Relaxed structures: amorphous Si61Ge31Al8 oxide

A learned potential made each cell by melting and quenching, and DFT then relaxed it at 0 K.

A cell of the glass, with its volume free (Al2Ge11O67Si21), relaxed in r2SCAN+rVV10:
101
Lattice="11.3312 0 0 0 11.3312 0 0 0 11.3312" pbc="T T T"
O 9.393 9.841 0.001
O 10.972 0.668 0.146
Ge 3.3 5.439 0.116
O 9.072 4.895 0.29
Si 2.606 0.963 0.408
O 4.562 4.234 0.426
O 3.943 7.035 0.419
Si 8.676 6.434 0.496
Si 10.789 10.415 0.517
Si 5.146 2.761 0.59
O 6.844 11.168 0.623
O 4.071 1.561 0.726
O 1.877 5.188 1.02
O 10.036 7.2 1.002
O 11.173 3.107 1.351
O 5.613 8.888 1.381
Al 9.707 4.072 1.657
O 7.616 6.435 1.73
O 2.088 0.293 1.792
Si 4.523 7.736 1.755
Si 6.51 10.165 1.838
O 10.869 10.333 2.141
O 5.835 2.677 2.153
Al 1.053 4.265 2.168
O 8.528 3.088 2.407
Si 10.745 6.928 2.422
O 0.899 7.514 2.426
O 10.841 5.24 2.57
O 5.155 6.511 2.625
O 7.844 9.623 2.613
O 3.433 8.482 2.684
O 5.596 11.034 2.928
Si 6.683 6.239 3.03
Ge 0.895 11.091 2.956
Si 7.155 3.224 3.165
O 2.146 3.67 3.328
Ge 5.406 1.32 3.439
O 6.859 4.733 3.613
O 9.848 7.578 3.587
Ge 1.969 8.267 3.575
O 0.354 1.186 3.789
Ge 8.38 8.497 3.86
O 3.836 1.728 3.981
O 7.141 7.307 4.137
O 1.502 9.888 4.07
O 6.78 2.066 4.264
Si 3.171 3.179 4.442
O 4.393 4.212 4.781
O 1.991 7.154 4.912
O 9.793 2.936 5.016
O 9.351 0.272 5.182
Ge 10.654 1.388 5.191
O 8.64 9.171 5.397
O 2.437 2.919 5.828
O 5.382 6.498 6.22
Ge 5.075 4.771 6.297
Si 8.759 10.528 6.253
Si 9.89 3.674 6.472
O 0.453 1.484 6.569
O 0.115 4.092 6.555
Ge 1.796 7.464 6.626
O 6.567 3.971 6.749
O 8.951 4.932 6.779
Si 1.208 2.916 6.851
O 0.259 8.235 6.909
O 7.379 10.966 6.945
O 3.013 8.609 7.067
O 9.948 10.33 7.339
O 1.945 5.935 7.425
O 6.69 8.654 7.382
O 9.534 2.472 7.548
Si 6.013 7.227 7.572
O 4.118 4.431 7.702
Si 7.626 4.739 7.73
Si 10.973 9.277 7.989
O 7.074 6.168 8.186
Si 6.477 10.224 8.163
O 1.824 3.376 8.28
Si 2.675 4.79 8.321
O 4.82 9.984 8.272
Si 3.87 8.715 8.45
O 4.766 7.373 8.63
O 0.799 10.156 8.734
O 6.162 0.426 8.967
O 10.121 8.38 9.047
O 8 3.952 9.106
Ge 9.143 2.637 9.251
O 7.478 9.819 9.479
O 2.828 8.807 9.698
O 2.809 5.328 9.81
Ge 8.765 8.827 10.043
Si 1.742 9.945 10.043
O 8.625 1.233 10.123
O 10.672 2.947 10.089
Ge 6.949 0.762 10.435
O 2.591 11.25 10.514
O 8.095 7.319 10.623
O 6.304 2.361 10.918
Si 0.092 2.202 11.3
O 1.71 2.238 11.257
O 0.732 9.583 11.26

A cell of the glass, with its volume free (Al4Ge10O66Si20), relaxed in r2SCAN+rVV10:
100
Lattice="11.2739 0 0 0 11.2739 0 0 0 11.2739" pbc="T T T"
O 8.994 0.324 0.18
Si 10.196 3.795 0.42
O 9.085 8.87 0.395
O 6.097 0.926 0.532
O 10.869 2.362 0.547
O 3.613 1.927 0.635
Al 10.632 0.692 0.764
Si 8.273 7.596 0.9
O 5.03 5.269 1.093
Si 3.613 6.07 1.197
Al 5.26 8.666 1.19
O 3.877 7.62 1.272
O 6.809 7.862 1.337
O 6.616 3.211 1.413
O 1.183 0.26 1.515
Ge 2.531 1.474 1.892
Si 6.693 1.654 1.86
O 9.611 4.339 1.851
Si 5.998 4.505 2.127
O 0.462 6.01 2.175
O 9.3 7.053 2.292
O 8.2 1.512 2.422
O 0.226 9.053 2.385
O 10.276 0.132 2.528
O 1.666 2.774 2.549
O 2.936 5.539 2.604
O 7.283 5.386 2.659
O 5.247 9.6 2.675
Si 8.876 5.385 2.793
Ge 11.094 7.466 2.804
Ge 0.584 10.675 2.983
O 3.125 0.348 3.108
O 5.788 1.242 3.128
O 5.119 4 3.363
Si 1.549 5.584 3.371
Si 9.359 1.195 3.469
O 10.346 2.375 3.86
Al 0.75 2.851 4.059
Ge 4.524 0.613 4.155
O 9.528 5.416 4.248
O 1.243 7.069 4.215
Ge 5.176 9.005 4.298
O 1.076 4.506 4.395
O 3.782 7.884 4.415
O 8.891 0.299 4.715
O 0.825 10.575 4.669
Ge 5.36 3.333 4.942
O 6.549 8.312 5.038
O 1.442 1.808 5.237
O 4.289 1.988 5.222
O 4.74 10.504 5.17
O 7.02 2.845 5.252
Ge 2.578 7.408 5.546
Si 0.975 0.462 5.903
O 4.954 4.693 5.869
Ge 9.12 5.293 5.981
O 7.59 5.985 6.196
Si 9.238 0.205 6.303
O 2.777 5.952 6.492
Al 6.656 7.42 6.543
O 10.786 0.593 6.58
O 9.069 3.658 6.61
O 1.957 8.621 6.569
Si 7.727 2.739 6.727
O 10.546 6.072 6.652
O 9.056 9.948 6.733
Si 4.317 5.6 7.018
O 2.029 11.153 6.981
O 8.244 1.236 7.056
O 5.06 7.003 7.1
Si 2.219 9.721 7.717
O 6.63 3.148 7.84
O 7.439 8.228 7.859
Si 8.785 9.022 8.034
Si 10.5 6.506 8.218
O 10.062 8.054 8.338
O 4.476 4.711 8.387
O 3.601 9.585 8.555
O 0.998 9.495 8.768
O 9.298 5.623 8.86
O 0.686 6.259 8.913
Si 5.769 3.918 8.986
O 8.753 10.039 9.305
O 6.794 4.995 9.648
O 4.335 0.404 9.893
O 5.259 2.848 10.077
Si 8.331 5.182 10.067
Si 3.997 10.098 10.066
Ge 1.074 9.329 10.487
Ge 1.056 6.117 10.628
O 8.918 3.804 10.684
Si 9.294 10.203 10.779
Si 4.865 1.531 10.908
O 5.156 9.381 10.873
O 11 10.42 10.949
O 2.604 9.975 10.978
O 11.256 4.873 11.131
O 2.651 5.692 11.182
O 8.46 6.334 11.214
O 0.669 7.769 11.202

A cell of the glass, with its volume free (Al2Ge11O67Si21), relaxed in r2SCAN+rVV10:
101
Lattice="11.4461 0 0 0 11.4461 0 0 0 11.4461" pbc="T T T"
O 0.522 0.68 0.018
O 2.518 2.475 0.218
O 1.353 6.745 0.211
O 2.972 11.33 0.189
O 5.068 3.343 0.4
O 9.196 3.93 0.366
Ge 8.724 7.737 0.497
Ge 3.693 9.799 0.47
Si 1.952 1.044 0.693
Ge 2.88 6.969 1.017
O 10.381 8.019 1.026
O 7.225 2.156 1.335
O 4.014 5.843 1.322
O 5.116 10.253 1.417
O 2.839 8.656 1.509
O 7.598 7.26 1.704
Si 5.862 3.103 1.766
Ge 9.916 3.789 1.925
O 0.152 4.173 2.163
O 1.861 1.109 2.288
O 9.713 2.082 2.296
O 6.473 4.429 2.471
Si 8.23 1.562 2.633
O 4.899 2.365 2.83
O 8.3 11.415 2.827
Si 4.975 10.021 3.04
O 2.789 3.872 3.199
O 9.031 4.699 3.203
Ge 6.973 7.881 3.213
O 5.32 8.435 3.274
O 3.499 10.43 3.534
Ge 1.16 4.325 3.587
Si 7.487 4.947 3.621
Ge 2.421 0.338 3.727
O 7.569 2.235 3.926
O 8.008 9.082 3.932
O 6.038 10.869 3.916
Si 3.87 2.934 3.968
O 1.085 6.041 3.962
O 7.092 6.427 4.113
Si 7.638 10.656 4.121
O 0.96 11.101 4.304
O 3.192 1.612 4.653
O 0.743 3.249 4.896
O 4.605 3.832 5.088
O 0.528 8.578 5.068
O 7.281 4.328 5.189
Ge 1.21 7.027 5.4
O 9.715 1.737 5.469
Al 8.243 2.687 5.494
Si 0.572 10.124 5.528
O 8.091 11.187 5.576
O 2.885 7.283 5.766
O 10.546 10.568 5.973
Ge 5.712 4.722 6.089
Si 9.506 0.331 6.224
O 5.273 6.4 6.281
Si 0.854 2.998 6.492
O 0.333 6.291 6.703
O 1.657 10.388 6.72
O 0.871 1.435 6.896
Si 3.935 7.052 6.972
O 2.233 3.675 7.113
O 7.896 2.789 7.163
O 11.027 3.772 7.15
Si 1.794 0.299 7.607
O 3.302 0.86 7.668
O 5.729 4.117 7.701
O 4.212 8.455 7.74
O 9.486 0.598 7.813
Si 11.206 5.243 7.802
O 5.875 1.501 7.988
O 3.334 6.096 8.111
Si 6.714 2.889 8.225
O 9.762 5.748 8.315
Ge 2.474 4.673 8.555
Si 4.587 0.824 8.653
O 8.661 8.186 8.673
O 0.842 5.104 9.025
O 4.839 10.722 8.989
Si 4.756 9.131 9.102
O 7.794 10.689 9.14
O 1.311 11.401 9.101
Si 9.119 0.175 9.32
Si 9.534 6.986 9.319
O 6.221 8.542 9.37
Si 7.693 9.149 9.565
O 11.003 7.589 9.678
O 7.097 3.2 9.751
O 3.434 4.118 9.87
O 10.333 10.678 9.882
O 4.325 1.638 10.014
O 8.935 1.335 10.389
Si 0.396 10.942 10.352
O 3.871 8.832 10.457
O 8.797 6.503 10.692
Si 3.848 2.919 10.859
Al 8.187 2.739 11.009
O 0.959 9.554 11.011
O 8.094 9.147 11.148
Ge 0.203 8 11.239

A cell of the glass, with its volume free (Al2Ge10O65Si21), relaxed in r2SCAN+rVV10:
98
Lattice="11.5523 0 0 0 11.5523 0 0 0 11.5523" pbc="T T T"
Si 4.258 7.232 0.079
Si 11.108 4.272 0.151
Si 6.091 4.728 0.218
O 7.725 4.784 0.336
O 10.247 5.657 0.322
O 5.533 6.248 0.29
Ge 8.63 6.237 0.279
O 4.605 8.818 0.296
O 1.039 4.795 0.427
O 2.994 11.203 0.435
O 0.823 1.182 0.537
Al 1.437 6.459 0.616
O 3.064 6.783 1.026
O 10.727 3.121 1.232
Ge 4.001 10.1 1.321
Si 10.241 8.293 1.419
O 5.683 3.997 1.628
Si 11.385 1.714 1.681
O 8.864 7.351 1.722
O 10.212 0.634 1.902
O 0.099 7.477 1.863
O 5.277 11.124 1.941
O 10.083 9.58 2.323
O 3.053 9.395 2.613
O 6.533 8.787 2.663
O 8.028 11.217 2.84
Si 9.626 11.05 2.867
O 0.713 1.844 3.019
O 6.755 6.021 2.973
Ge 6.469 10.457 3.034
Si 5.753 4.779 3.089
Al 7.572 7.511 3.089
O 1.734 6.118 3.188
O 4.203 5.152 3.382
Si 0.562 7.184 3.466
Si 2.752 5.164 4.046
O 1.059 8.583 4.099
Si 2.528 9.337 4.13
O 2.087 3.719 4.177
O 10.903 6.456 4.207
O 10.308 11.188 4.33
Si 0.963 2.592 4.415
O 6.291 3.932 4.397
O 8.57 7.916 4.449
O 5.909 10.74 4.672
O 2.483 10.82 4.754
O 11.103 3.214 4.927
O 3.453 8.395 5.057
Ge 9.58 6.822 5.312
O 1.505 1.553 5.517
O 2.854 5.826 5.516
O 8.633 5.406 5.681
O 8.332 2.712 5.793
Ge 7.371 4.182 5.752
O 8.228 11.147 5.82
Si 9.818 11.217 5.876
Si 2.477 0.356 5.952
Si 6.76 10.576 6.043
Si 3.514 7.163 6.108
Ge 10.036 2.681 6.202
O 3.922 1.002 6.35
O 5.101 6.967 6.405
O 6.846 9.015 6.478
O 10.342 1.012 6.6
O 10.452 7.373 6.726
O 10.36 9.969 6.718
O 6.124 11.444 7.227
O 6.513 4.423 7.278
Si 5.984 7.966 7.338
O 1.924 11.147 7.28
O 10.442 3.731 7.526
O 2.695 7.479 7.475
Si 4.896 0.823 7.655
Si 10.341 8.691 7.679
O 6.919 7.004 8.229
O 5.442 2.175 8.319
O 4.978 8.845 8.259
O 9.004 8.465 8.571
O 4.032 0.073 8.792
Ge 6.47 3.482 8.78
O 11.515 8.936 8.762
Si 2.524 11.07 8.78
Ge 3.467 8.189 8.869
Ge 9.587 4.07 8.993
O 9.166 5.777 9.007
Si 8.265 7.126 9.091
O 8.143 3.077 9.158
O 2.519 9.552 9.393
O 1.632 0.371 9.806
O 3.876 7.017 10.052
O 10.745 3.699 10.226
O 5.762 4.072 10.301
Ge 0.204 8.772 10.474
O 7.901 7.292 10.666
O 1.135 7.373 10.731
O 10.236 8.454 11.382
Si 1.53 11.498 11.367
O 0.609 10.163 11.458

A cell of the glass, with its volume free (Al4Ge10O66Si20), relaxed in r2SCAN+rVV10:
100
Lattice="11.629 0 0 0 11.629 0 0 0 11.629" pbc="T T T"
O 3.234 4.414 0.043
Si 11.151 9.413 0.01
O 10.856 4.056 0.066
O 6.544 5.092 0.325
O 10.469 7.987 0.272
Si 3.958 9.712 0.333
O 7.858 9.259 0.468
O 10.251 10.651 0.545
O 0.932 9.423 0.837
O 1.188 2.577 1.018
O 8.815 6.174 1.033
O 4.018 8.218 0.994
Si 1.54 10.883 1.195
O 10.317 1.779 1.265
Si 11.274 3.07 1.295
O 6.276 2.531 1.361
O 3.156 10.691 1.386
Si 7.324 5.867 1.489
Si 9.952 7.221 1.605
Si 3.224 4.598 1.66
Ge 10.513 0.141 1.845
O 6.434 7.259 1.851
O 4.331 5.755 1.95
Si 4.732 7.297 2.08
Al 7.627 8.84 2.084
O 3.89 3.243 2.345
O 1.849 5.069 2.34
O 11.213 6.468 2.252
O 0.588 11.517 2.377
O 9.116 8.153 2.639
Si 5.298 2.531 2.652
O 11.185 3.873 2.676
O 7.366 5.045 2.877
O 6.398 9.733 2.88
O 9.173 11.61 2.906
Si 0.352 5.265 3.022
O 5.384 1.069 3.378
O 4.384 7.78 3.587
O 5.975 3.246 4.049
Si 6.695 4.721 4.296
Al 8.904 0.296 4.552
O 0.343 5.499 4.58
Ge 6.105 9.878 4.56
O 5.557 5.749 4.711
Ge 6.307 1.311 4.892
O 7.221 11.302 4.857
Si 5.081 7.264 4.969
O 8.088 1.884 5.116
O 6.373 8.24 5.196
O 4.562 10.508 5.152
O 10.294 11.469 5.405
O 7.744 4.598 5.476
O 10.368 3.515 5.944
Ge 8.707 3.308 6.148
Al 11.266 5.054 6.101
O 9.852 8.898 6.127
O 4.064 7.268 6.211
O 5.373 1.24 6.368
O 9.972 6.188 6.624
Si 10.192 10.456 6.627
Ge 4.892 11.177 6.782
O 1.037 4.832 7.116
O 6.266 10.194 7.11
Si 9.769 7.657 7.179
O 11.539 10.401 7.518
O 8.957 10.883 7.546
O 7.995 3.051 7.733
Si 4.311 7.095 7.812
O 5.766 6.364 8.009
O 8.218 8.022 7.952
O 3.621 11.136 7.983
Al 7.662 9.933 8.076
O 10.909 7.932 8.303
O 1.762 8.9 8.403
Ge 1.948 5.041 8.526
O 3.061 6.385 8.504
O 4.503 8.548 8.504
Si 0.198 9.237 8.605
Ge 3.23 9.662 8.894
O 3.084 3.784 9.011
Ge 7.13 6.91 8.957
O 10.258 3.839 9.104
Ge 8.535 3.852 9.198
O 8.101 5.542 9.348
O 7.319 10.244 9.698
O 0.828 5.113 9.886
O 0.594 2.437 10.125
O 11.451 9.686 10.088
Si 11.447 3.885 10.194
O 5.27 3.264 10.331
O 6.589 7.8 10.345
Si 3.662 3.395 10.459
O 7.993 2.988 10.633
O 3.073 9.804 10.605
O 3.094 1.938 10.898
Si 6.823 9.365 10.91
Si 1.533 1.76 11.268
O 1.276 0.202 11.512
Ge 6.539 3.411 11.49
O 5.462 10.044 11.528

A cell of the glass, with its volume free (Al2Ge11O67Si21), relaxed in r2SCAN+rVV10:
101
Lattice="11.5341 0 0 0 11.5341 0 0 0 11.5341" pbc="T T T"
O 9.006 2.029 0.108
Si 8.1 3.292 0.637
Al 5.486 4.311 0.622
Ge 0.278 9.214 0.715
O 6.559 2.93 0.766
O 1.517 3.015 0.885
Si 0.56 6.091 1.118
O 3.93 4.085 1.349
O 6.403 5.553 1.409
O 0.654 7.678 1.388
O 10.605 5.591 1.463
O 1.485 10.289 1.484
O 7.105 8.079 1.572
O 10.5 10.091 1.582
Si 2.459 3.918 1.874
O 8.831 3.776 2.02
O 1.669 5.342 2.027
Si 6.978 6.688 2.354
Si 9.54 5.107 2.59
Ge 0.208 10.892 2.587
O 0.352 1.073 2.812
O 8.463 6.259 2.93
O 2.413 3.13 3.305
O 5.95 6.816 3.643
Ge 1.617 1.704 3.85
O 10.377 4.797 3.975
O 2.82 0.425 4.064
O 11.383 7.195 4.22
O 0.063 10.23 4.215
O 6.823 4.19 4.396
O 5.465 11.515 4.458
O 7.634 1.505 4.822
Ge 5.74 5.542 4.784
Si 11.292 5.716 4.939
O 1.268 5.128 5.037
O 4.056 5.118 5.015
Ge 11.466 8.721 5.029
Si 4.033 0.398 5.112
Si 6.787 0.232 5.367
O 0.834 2.019 5.362
O 7.595 10.34 5.445
Ge 7.434 3.089 5.6
O 4.204 1.865 5.831
Si 2.669 5.173 5.867
O 9.884 8.701 5.867
O 1.305 8.704 6.086
O 6.541 6.253 6.167
O 8.951 3.298 6.429
O 10.611 5.886 6.418
O 3.797 10.939 6.362
Ge 8.445 9.282 6.498
O 2.672 6.537 6.71
O 6.308 0.727 6.859
Ge 1.332 2.673 6.894
O 6.191 3.285 6.874
O 2.591 3.88 6.864
Si 5.255 1.984 7.091
Si 2.281 8.007 7.186
O 9.963 0.897 7.26
O 3.731 8.66 7.385
Si 9.863 2.539 7.52
O 11.322 3.245 7.496
O 7.496 8.131 7.633
Si 6.711 6.494 7.714
Si 4.177 10.149 7.711
O 1.776 1.316 7.886
O 8.578 10.293 8.046
Ge 10.86 6.089 8.138
O 5.766 10.092 8.051
O 11.209 10.266 8.202
O 7.708 5.483 8.436
Si 9.97 11.263 8.377
O 4.529 1.885 8.524
O 0.972 5.688 8.461
O 5.355 6.683 8.502
O 10.524 7.799 8.459
O 1.54 8.343 8.596
Ge 7.088 9.473 8.927
Ge 3.074 1.019 9.017
O 9.301 2.632 9.038
Si 0.078 8.879 8.984
O 3.42 10.845 8.96
O 9.992 5.331 9.412
Si 1.773 5.397 9.839
O 3.143 6.225 9.809
O 9.793 0.25 9.873
O 1.958 3.782 9.91
Si 8.455 5.57 9.922
Si 4.76 6.313 10.019
Si 9.89 1.829 10.339
O 11.454 2.163 10.542
O 5.287 4.893 10.513
O 8.03 7 10.496
O 2.476 1.355 10.603
O 11.527 9.178 10.554
O 7.233 9.54 10.582
Si 1.44 2.587 10.883
O 5.237 7.574 10.889
O 8.27 4.419 11.004
O 0.851 5.85 11.082
Al 6.861 7.958 11.41
